Relaxed structures from a DFT study of SiMe3Cl adsorbed on Co(0001), with a full layer of H in fcc hollows

They can include metastable forms and reference structures, such as a clean host or a free molecule. Learned potentials proposed many of the starting structures, and made any amorphous part.

A slab (C3ClCo64H25Si, net moment 115.7 μB), relaxed in r2SCAN+rVV10 with the first 32 atoms held:
94
Lattice="9.8533 0 0 -4.9267 8.5332 0 0 0 28" pbc="T T F"
Co 0 1.422 5
Co 2.463 1.422 5
Co 4.927 1.422 5
Co 7.39 1.422 5
Co -1.232 3.555 5
Co 1.232 3.555 5
Co 3.695 3.555 5
Co 6.158 3.555 5
Co -2.463 5.689 5
Co 0 5.689 5
Co 2.463 5.689 5
Co 4.927 5.689 5
Co -3.695 7.822 5
Co -1.232 7.822 5
Co 1.232 7.822 5
Co 3.695 7.822 5
Co 1.232 0.711 7.001
Co 3.695 0.711 7.001
Co 6.158 0.711 7.001
Co 8.622 0.711 7.001
Co 0 2.844 7.001
Co 2.463 2.844 7.001
Co 4.927 2.844 7.001
Co 7.39 2.844 7.001
Co -1.232 4.978 7.001
Co 1.232 4.978 7.001
Co 3.695 4.978 7.001
Co 6.158 4.978 7.001
Co -2.463 7.111 7.001
Co 0 7.111 7.001
Co 2.463 7.111 7.001
Co 4.927 7.111 7.001
Co -0.024 1.436 9.052
Co 2.44 1.437 9.053
Co 4.903 1.436 9.053
Co 7.366 1.437 9.054
Co -1.257 3.569 9.054
Co 1.207 3.57 9.053
Co 3.672 3.57 9.054
Co 6.135 3.569 9.055
Co -2.488 5.702 9.053
Co -0.024 5.702 9.054
Co 2.439 5.703 9.055
Co 4.903 5.702 9.054
Co -3.719 7.835 9.053
Co -1.255 7.836 9.052
Co 1.208 7.836 9.054
Co 3.671 7.836 9.053
Co 1.212 0.723 11.028
Co 3.67 0.724 11.034
Co 6.137 0.725 11.035
Co 8.594 0.727 11.034
Co -0.028 2.86 11.034
Co 2.442 2.862 11.031
Co 4.904 2.858 11.036
Co 7.368 2.857 11.04
Co -1.254 4.989 11.034
Co 1.208 4.99 11.04
Co 3.671 4.991 11.039
Co 6.135 4.991 11.036
Co -2.488 7.127 11.034
Co -0.02 7.123 11.031
Co 2.441 7.125 11.04
Co 4.902 7.121 11.032
H 9.825 0.007 11.941
H 1.211 2.154 11.941
H 2.451 0.008 11.962
H 4.908 0.01 11.953
H 7.37 0.012 11.965
H 3.671 2.144 11.955
H 6.136 2.144 11.964
H 8.607 2.142 11.968
H -0.02 4.278 11.965
H 2.443 4.277 11.967
H 4.907 4.278 11.964
H 7.37 4.28 11.964
H -1.25 6.411 11.951
H 1.211 6.412 11.964
H 3.675 6.412 11.966
H 6.138 6.415 11.958
H 4.034 0.913 14.055
H -2.407 6.764 14.057
Cl 0.748 0.995 14.788
C 3.912 0.983 15.137
C -2.521 6.834 15.14
H 3.862 2.041 15.401
H -3.448 6.324 15.413
H 4.806 0.557 15.602
H -1.687 6.295 15.599
Si 2.39 0.074 15.693
C 2.142 0.216 17.531
H 2.087 1.261 17.84
H -3.706 8.255 17.842
H -1.953 8.282 18.065

A slab (C3ClCo64H25Si, net moment 115.7 μB), relaxed in r2SCAN+rVV10 with the first 32 atoms held:
94
Lattice="9.8533 0 0 -4.9267 8.5332 0 0 0 28" pbc="T T F"
Co 0 1.422 5
Co 2.463 1.422 5
Co 4.927 1.422 5
Co 7.39 1.422 5
Co -1.232 3.555 5
Co 1.232 3.555 5
Co 3.695 3.555 5
Co 6.158 3.555 5
Co -2.463 5.689 5
Co 0 5.689 5
Co 2.463 5.689 5
Co 4.927 5.689 5
Co -3.695 7.822 5
Co -1.232 7.822 5
Co 1.232 7.822 5
Co 3.695 7.822 5
Co 1.232 0.711 7.001
Co 3.695 0.711 7.001
Co 6.158 0.711 7.001
Co 8.622 0.711 7.001
Co 0 2.844 7.001
Co 2.463 2.844 7.001
Co 4.927 2.844 7.001
Co 7.39 2.844 7.001
Co -1.232 4.978 7.001
Co 1.232 4.978 7.001
Co 3.695 4.978 7.001
Co 6.158 4.978 7.001
Co -2.463 7.111 7.001
Co 0 7.111 7.001
Co 2.463 7.111 7.001
Co 4.927 7.111 7.001
Co -0.025 1.437 9.052
Co 2.439 1.437 9.052
Co 4.902 1.437 9.053
Co 7.365 1.438 9.054
Co -1.257 3.57 9.055
Co 1.207 3.57 9.052
Co 3.671 3.57 9.053
Co 6.134 3.57 9.055
Co -2.488 5.702 9.055
Co -0.025 5.702 9.055
Co 2.439 5.703 9.054
Co 4.903 5.703 9.055
Co -3.72 7.836 9.053
Co -1.256 7.836 9.052
Co 1.207 7.837 9.054
Co 3.67 7.836 9.053
Co 1.211 0.725 11.027
Co 3.669 0.727 11.032
Co 6.139 0.727 11.033
Co 8.593 0.727 11.033
Co -0.028 2.861 11.036
Co 2.442 2.857 11.029
Co 4.902 2.858 11.039
Co 7.368 2.856 11.038
Co -1.254 4.992 11.038
Co 1.204 4.993 11.036
Co 3.674 4.994 11.033
Co 6.133 4.994 11.039
Co -2.488 7.123 11.039
Co -0.023 7.121 11.032
Co 2.44 7.125 11.041
Co 4.903 7.12 11.034
H 4.908 0.011 11.944
H 9.824 0.009 11.939
H 1.211 2.157 11.945
H 2.44 4.281 11.947
H 2.449 0.006 11.956
H 7.37 0.011 11.967
H 3.674 2.141 11.962
H 6.135 2.146 11.964
H 8.606 2.142 11.967
H -0.02 4.278 11.967
H 4.904 4.276 11.966
H 7.369 4.279 11.96
H -1.254 6.415 11.965
H 1.212 6.412 11.966
H 3.674 6.413 11.966
H 6.139 6.416 11.969
H 3.917 0.372 14.063
H 2.954 3.285 14.071
Cl 0.674 0.903 14.79
C 3.78 0.318 15.145
C 2.811 3.238 15.153
H 1.993 3.913 15.414
H -1.401 7.821 15.4
H 4.736 0.562 15.615
H 3.724 3.61 15.626
Si 2.457 1.498 15.701
C 2.18 1.405 17.538
H 1.922 0.389 17.845
H 1.37 2.067 17.847
H 3.085 1.702 18.075

A slab (C3ClCo64H25Si, net moment 98.7 μB), relaxed in rev-vdW-DF2 with the first 32 atoms held:
94
Lattice="9.8918 0 0 -4.9459 8.5665 0 0 0 28.1092" pbc="T T F"
Co 0 1.428 5.019
Co 2.473 1.428 5.019
Co 4.946 1.428 5.019
Co 7.419 1.428 5.019
Co -1.237 3.569 5.019
Co 1.237 3.569 5.019
Co 3.709 3.569 5.019
Co 6.182 3.569 5.019
Co -2.473 5.711 5.019
Co 0 5.711 5.019
Co 2.473 5.711 5.019
Co 4.946 5.711 5.019
Co -3.709 7.853 5.019
Co -1.237 7.853 5.019
Co 1.237 7.853 5.019
Co 3.709 7.853 5.019
Co 1.237 0.714 7.028
Co 3.709 0.714 7.028
Co 6.182 0.714 7.028
Co 8.656 0.714 7.028
Co 0 2.855 7.028
Co 2.473 2.855 7.028
Co 4.946 2.855 7.028
Co 7.419 2.855 7.028
Co -1.237 4.997 7.028
Co 1.237 4.997 7.028
Co 3.709 4.997 7.028
Co 6.182 4.997 7.028
Co -2.473 7.139 7.028
Co 0 7.139 7.028
Co 2.473 7.139 7.028
Co 4.946 7.139 7.028
Co -0.001 1.429 9.048
Co 2.472 1.429 9.047
Co 4.945 1.429 9.047
Co 7.418 1.429 9.048
Co -1.238 3.57 9.047
Co 1.235 3.57 9.048
Co 3.709 3.571 9.048
Co 6.182 3.57 9.049
Co -2.474 5.711 9.047
Co -0.001 5.711 9.047
Co 2.472 5.712 9.049
Co 4.945 5.711 9.048
Co -3.711 7.853 9.047
Co -1.237 7.853 9.046
Co 1.236 7.853 9.048
Co 3.708 7.853 9.048
Co 1.235 0.715 11.028
Co 3.708 0.715 11.026
Co 6.183 0.715 11.028
Co 8.653 0.715 11.029
Co -0.002 2.857 11.029
Co 2.471 2.857 11.028
Co 4.945 2.857 11.029
Co 7.418 2.856 11.032
Co -1.238 4.996 11.028
Co 1.235 4.998 11.031
Co 3.708 4.998 11.032
Co 6.181 4.998 11.03
Co -2.474 7.14 11.026
Co 0 7.139 11.027
Co 2.472 7.14 11.031
Co 4.944 7.14 11.028
H 2.474 0 11.948
H 4.942 0.001 11.945
H 3.702 2.144 11.947
H 1.233 2.151 11.947
H -1.239 6.428 11.945
H 6.177 6.43 11.948
H 4.936 8.565 11.948
H 7.414 0.004 11.954
H -1.238 2.143 11.954
H 6.177 2.143 11.954
H -0.005 4.285 11.954
H 2.468 4.284 11.954
H 4.942 4.286 11.954
H 7.415 4.287 11.954
H 1.231 6.428 11.954
H 3.706 6.428 11.954
H 4.126 0.884 14.057
H -2.384 6.754 14.062
Cl 0.838 0.986 14.843
C 4.024 0.935 15.151
C -2.471 6.82 15.157
H 3.993 1.996 15.439
H -3.402 6.315 15.454
H 4.926 0.484 15.595
H -1.624 6.266 15.595
Si 2.493 0.033 15.725
C 2.271 0.165 17.577
H 2.234 1.216 17.896
H -3.604 8.242 17.9
H -1.834 8.246 18.097

A slab (C3ClCo64H25Si, net moment 100.5 μB), relaxed in vdW-DF2 with the first 32 atoms held:
94
Lattice="10.2031 0 0 -5.1016 8.8362 0 0 0 28.994" pbc="T T F"
Co 0 1.472 5.178
Co 2.55 1.472 5.178
Co 5.102 1.472 5.178
Co 7.652 1.472 5.178
Co -1.276 3.681 5.178
Co 1.276 3.681 5.178
Co 3.826 3.681 5.178
Co 6.377 3.681 5.178
Co -2.55 5.891 5.178
Co 0 5.891 5.178
Co 2.55 5.891 5.178
Co 5.102 5.891 5.178
Co -3.826 8.1 5.178
Co -1.276 8.1 5.178
Co 1.276 8.1 5.178
Co 3.826 8.1 5.178
Co 1.276 0.736 7.25
Co 3.826 0.736 7.25
Co 6.377 0.736 7.25
Co 8.928 0.736 7.25
Co 0 2.945 7.25
Co 2.55 2.945 7.25
Co 5.102 2.945 7.25
Co 7.652 2.945 7.25
Co -1.276 5.155 7.25
Co 1.276 5.155 7.25
Co 3.826 5.155 7.25
Co 6.377 5.155 7.25
Co -2.55 7.363 7.25
Co 0 7.363 7.25
Co 2.55 7.363 7.25
Co 5.102 7.363 7.25
Co -0.003 1.474 9.333
Co 2.548 1.475 9.331
Co 5.1 1.475 9.331
Co 7.65 1.475 9.333
Co -1.279 3.683 9.333
Co 1.273 3.683 9.333
Co 3.824 3.683 9.333
Co 6.375 3.683 9.334
Co -2.554 5.891 9.331
Co -0.002 5.891 9.332
Co 2.548 5.892 9.335
Co 5.099 5.891 9.333
Co -3.83 8.101 9.331
Co -1.277 8.101 9.33
Co 1.274 8.101 9.333
Co 3.823 8.101 9.333
Co 1.271 0.739 11.375
Co 3.822 0.739 11.373
Co 6.375 0.739 11.378
Co 8.922 0.739 11.379
Co -0.005 2.948 11.379
Co 2.547 2.949 11.378
Co 5.097 2.948 11.38
Co 7.649 2.947 11.382
Co -1.279 5.155 11.378
Co 1.271 5.156 11.382
Co 3.822 5.156 11.382
Co 6.372 5.157 11.38
Co -2.555 7.365 11.373
Co -0.003 7.365 11.376
Co 2.547 7.366 11.382
Co 5.097 7.365 11.378
H 2.55 0.001 12.261
H 5.093 0.003 12.264
H 7.644 0.005 12.274
H 10.19 0.001 12.263
H 1.268 2.22 12.263
H 3.816 2.211 12.269
H 6.368 2.213 12.273
H 8.922 2.212 12.274
H -0.009 4.422 12.274
H 2.542 4.422 12.274
H 5.094 4.422 12.274
H 7.644 4.424 12.273
H -1.283 6.633 12.263
H 1.266 6.632 12.274
H 3.819 6.632 12.274
H 6.37 6.634 12.269
H 4.358 0.795 14.509
H -2.297 6.908 14.51
Cl 1.017 0.895 15.254
C 4.236 0.857 15.592
C -2.41 6.982 15.594
H 4.194 1.914 15.867
H -3.339 6.479 15.871
H 5.127 0.42 16.055
H -1.578 6.439 16.055
Si -2.41 8.778 16.159
C 2.455 0.077 18.023
H 2.408 1.121 18.339
H -3.568 8.421 18.34
H -1.811 8.438 18.546
